Relaxed crystal structures

AlAs (P42/mnm), relaxed in r2SCAN+rVV10:
{"group": "P4_2/mnm", "cell": {"a": 6.871, "c": 4.03}, "sites": [["Al", "4g", 0.3279, 0.6721, 0], ["As", "4f", 0.3128, 0.3128, 0]]}

AlSbAs2 (Pnma), relaxed in r2SCAN+rVV10:
{"group": "Pnma", "cell": {"a": 6.434, "b": 4.023, "c": 15.437}, "sites": [["Al", "4c", 0.7109, 0.75, 0.1722], ["Sb", "4c", 0.2091, 0.25, 0.0699], ["As", "4c", 0.6146, 0.25, 0.0913], ["As", "4c", 0.0956, 0.75, 0.176]]}

AlAs7 (P213), relaxed in r2SCAN+rVV10:
{"group": "P2_13", "cell": {"a": 9.312}, "sites": [["Al", "4a", 0.4738, 0.4738, 0.4738], ["As", "4a", 0.9141, 0.9141, 0.9141], ["As", "12b", 0.8207, 0.69, 1.0108], ["As", "12b", 0.6922, 0.5903, 0.8058]]}

AlAs7 (P212121), relaxed in r2SCAN+rVV10:
{"group": "P2_12_12_1", "cell": {"a": 10.471, "b": 7.981, "c": 9.889}, "sites": [["Al", "4a", 0.4757, 0.4327, 0.4155], ["As", "4a", 0.6675, 0.3445, 0.5453], ["As", "4a", 0.5209, 0.1629, 0.2646], ["As", "4a", 0.8271, 0.9719, 0.4009], ["As", "4a", 0.6162, 0.0595, 0.4748], ["As", "4a", 0.7935, 0.4548, 0.3578], ["As", "4a", 0.6975, 0.3136, 0.1597], ["As", "4a", 0.8947, 0.2049, 0.2582]]}

AlAs (Pbam), relaxed in r2SCAN+rVV10:
{"group": "Pbam", "cell": {"a": 13.893, "b": 6.64, "c": 4.015}, "sites": [["Al", "4g", 0.0901, 0.8349, 0], ["As", "4g", 0.086, 0.2077, 0], ["Al", "4h", 0.1658, 0.3327, 0.5], ["As", "4h", 0.1686, 0.703, 0.5]]}

AlAs (Pbam), relaxed in r2SCAN:
{"group": "Pbam", "cell": {"a": 13.922, "b": 6.661, "c": 4.025}, "sites": [["Al", "4g", 0.0895, 0.8334, 0], ["As", "4g", 0.0868, 0.2056, 0], ["Al", "4h", 0.1663, 0.331, 0.5], ["As", "4h", 0.168, 0.7012, 0.5]]}

Al4SbAs3 (Pmn21), relaxed in r2SCAN+rVV10:
{"group": "Pmn2_1", "cell": {"a": 8.165, "b": 7.06, "c": 6.719}, "sites": [["Al", "2a", 0, 0.8391, 0.984], ["Al", "2a", 0, 0.1867, 0.5115], ["Al", "4b", 0.2618, 0.6584, 0.5113], ["Sb", "2a", 0, 0.8352, 0.3781], ["As", "2a", 0, 0.1734, 0.8784], ["As", "4b", 0.2514, 0.3345, 0.3787]]}
